Relaxed structures from a DFT study of TiCl adsorbed on Al-terminated γ-TiAl(110)

They can include metastable forms and reference structures, such as a clean host or a free molecule. Learned potentials proposed many of the starting structures, and made any amorphous part.

A slab (Al48ClTi37, net moment 0.8 μB), relaxed in rev-vdW-DF2 with the first 48 atoms held:
86
Lattice="12.1905 0 0 -4.0635 11.2331 0 0 0 25" pbc="T T F"
Al 0 1.404 6
Al 4.064 1.404 6
Al 8.127 1.404 6
Al 0 4.212 6
Al 4.064 4.212 6
Al 8.127 4.212 6
Al 0 7.021 6
Al 4.064 7.021 6
Al 8.127 7.021 6
Al 0 9.829 6
Al 4.064 9.829 6
Al 8.127 9.829 6
Ti 2.032 0 7.404
Ti 6.095 0 7.404
Ti 10.159 0 7.404
Ti 2.032 2.808 7.404
Ti 6.095 2.808 7.404
Ti 10.159 2.808 7.404
Ti -2.032 5.617 7.404
Ti 2.032 5.617 7.404
Ti 6.095 5.617 7.404
Ti -2.032 8.425 7.404
Ti 2.032 8.425 7.404
Ti 6.095 8.425 7.404
Al 0 1.404 8.808
Al 4.064 1.404 8.808
Al 8.127 1.404 8.808
Al 0 4.212 8.808
Al 4.064 4.212 8.808
Al 8.127 4.212 8.808
Al 0 7.021 8.808
Al 4.064 7.021 8.808
Al 8.127 7.021 8.808
Al 0 9.829 8.808
Al 4.064 9.829 8.808
Al 8.127 9.829 8.808
Ti 2.032 0 10.212
Ti 6.095 0 10.212
Ti 10.159 0 10.212
Ti 2.032 2.808 10.212
Ti 6.095 2.808 10.212
Ti 10.159 2.808 10.212
Ti -2.032 5.617 10.212
Ti 2.032 5.617 10.212
Ti 6.095 5.617 10.212
Ti -2.032 8.425 10.212
Ti 2.032 8.425 10.212
Ti 6.095 8.425 10.212
Al 0.002 1.399 11.641
Al 4.057 1.391 11.641
Al 8.131 1.419 11.633
Al -0.002 4.217 11.641
Al 4.06 4.198 11.632
Al 8.133 4.224 11.641
Al 0.021 7.01 11.638
Al 4.063 7.004 11.614
Al 8.107 7.009 11.638
Al 0.019 9.839 11.638
Al 4.065 9.845 11.614
Al 8.105 9.84 11.637
Ti -2.034 8.425 12.925
Ti 6.113 0.002 13.044
Ti 10.146 0.006 13.042
Ti 2.029 2.784 13.05
Ti 6.095 2.808 13.049
Ti 10.162 2.833 13.05
Ti 2.046 5.611 13.042
Ti 6.077 5.614 13.043
Ti 2.111 8.425 13.012
Ti 6.018 8.424 13.011
Ti -2.028 5.66 13.107
Ti -2.036 11.19 13.107
Al -0.019 1.4 14.374
Al 4.075 1.391 14.372
Al 8.132 1.418 14.364
Al 0.02 4.217 14.374
Al 4.059 4.198 14.364
Al 8.115 4.224 14.372
Al 0.087 7.035 14.398
Al 4.061 7.008 14.368
Al 8.043 7.033 14.396
Al 0.084 9.815 14.395
Al 4.067 9.842 14.368
Al 8.04 9.816 14.397
Ti -2.032 8.427 15.542
Cl -2.035 8.454 17.776

A slab (Al48ClTi37, net moment 0.6 μB), relaxed in rev-vdW-DF2 with the first 48 atoms held:
86
Lattice="12.1905 0 0 -4.0635 11.2331 0 0 0 25" pbc="T T F"
Al 0 1.404 6
Al 4.064 1.404 6
Al 8.127 1.404 6
Al 0 4.212 6
Al 4.064 4.212 6
Al 8.127 4.212 6
Al 0 7.021 6
Al 4.064 7.021 6
Al 8.127 7.021 6
Al 0 9.829 6
Al 4.064 9.829 6
Al 8.127 9.829 6
Ti 2.032 0 7.404
Ti 6.095 0 7.404
Ti 10.159 0 7.404
Ti 2.032 2.808 7.404
Ti 6.095 2.808 7.404
Ti 10.159 2.808 7.404
Ti -2.032 5.617 7.404
Ti 2.032 5.617 7.404
Ti 6.095 5.617 7.404
Ti -2.032 8.425 7.404
Ti 2.032 8.425 7.404
Ti 6.095 8.425 7.404
Al 0 1.404 8.808
Al 4.064 1.404 8.808
Al 8.127 1.404 8.808
Al 0 4.212 8.808
Al 4.064 4.212 8.808
Al 8.127 4.212 8.808
Al 0 7.021 8.808
Al 4.064 7.021 8.808
Al 8.127 7.021 8.808
Al 0 9.829 8.808
Al 4.064 9.829 8.808
Al 8.127 9.829 8.808
Ti 2.032 0 10.212
Ti 6.095 0 10.212
Ti 10.159 0 10.212
Ti 2.032 2.808 10.212
Ti 6.095 2.808 10.212
Ti 10.159 2.808 10.212
Ti -2.032 5.617 10.212
Ti 2.032 5.617 10.212
Ti 6.095 5.617 10.212
Ti -2.032 8.425 10.212
Ti 2.032 8.425 10.212
Ti 6.095 8.425 10.212
Al 0.012 1.39 11.609
Al 4.041 1.375 11.618
Al 0.016 4.231 11.616
Al 4.034 4.235 11.607
Al 0.006 7.031 11.635
Al 4.065 7.028 11.634
Al 8.121 6.996 11.641
Al 0.008 9.832 11.64
Al 4.064 9.848 11.64
Al 8.124 9.807 11.625
Al 8.14 1.414 11.661
Al 8.133 4.202 11.658
Ti 10.2 0.007 13.031
Ti 2.012 2.813 12.997
Ti 5.957 2.82 13.006
Ti 10.296 2.81 13.027
Ti 2.05 5.633 13.047
Ti -2.042 8.403 13.047
Ti 6.1 8.399 13.047
Ti 2.044 8.456 13.045
Ti -2.062 11.204 13.026
Ti 6.1 0.053 13.118
Ti -2.009 5.595 13.055
Ti 6.064 5.577 13.093
Al 0.032 1.392 14.367
Al 3.952 1.365 14.369
Al 8.243 1.418 14.403
Al 0.048 4.226 14.375
Al 8.196 4.164 14.388
Al 0.017 7.029 14.359
Al 4.05 7.04 14.363
Al 8.13 6.986 14.369
Al -0.019 9.82 14.358
Al 4.094 9.842 14.365
Al 8.127 9.806 14.362
Al 3.945 4.227 14.471
Ti 6.082 2.758 15.494
Cl 4.612 3.964 16.893
